Relaxed crystal structures

CsTlF2 (R-3m), relaxed in r2SCAN+rVV10:
{"group": "R-3m", "cell": {"a": 4.05, "c": 19.849}, "sites": [["Tl", "3a", 0, 0, 0], ["Cs", "3b", 0, 0, 0.5], ["F", "6c", 0, 0, 0.2565]]}

NaTlCl2 (R-3m), relaxed in r2SCAN:
{"group": "R-3m", "cell": {"a": 4.158, "c": 21.812}, "sites": [["Tl", "3a", 0, 0, 0], ["Na", "3b", 0, 0, 0.5], ["Cl", "6c", 0, 0, 0.237]]}

LiTlCl2 (P63mc), relaxed in r2SCAN+rVV10:
{"group": "P6_3mc", "cell": {"a": 3.975, "c": 15.127}, "sites": [["Tl", "2b", "1/3", "2/3", 0.1346], ["Li", "2a", 0, 0, 0.3579], ["Cl", "2a", 0, 0, 0.0116], ["Cl", "2b", "1/3", "2/3", 0.8047]]}

NaTlCl2 (P63/mmc), relaxed in r2SCAN+rVV10:
{"group": "P6_3/mmc", "cell": {"a": 4.073, "c": 14.605}, "sites": [["Tl", "2d", "1/3", "2/3", 0.75], ["Na", "2a", 0, 0, 0], ["Cl", "4f", "1/3", "2/3", 0.1052]]}

NaTlCl2 (Cmcm), relaxed in r2SCAN+rVV10:
{"group": "Cmcm", "cell": {"a": 3.948, "b": 19.613, "c": 5.416}, "sites": [["Tl", "4c", 0, 0.4325, 0.25], ["Na", "4c", 0, 0.2026, 0.25], ["Cl", "4c", 0, 0.7971, 0.25], ["Cl", "4c", 0, 0.0664, 0.25]]}
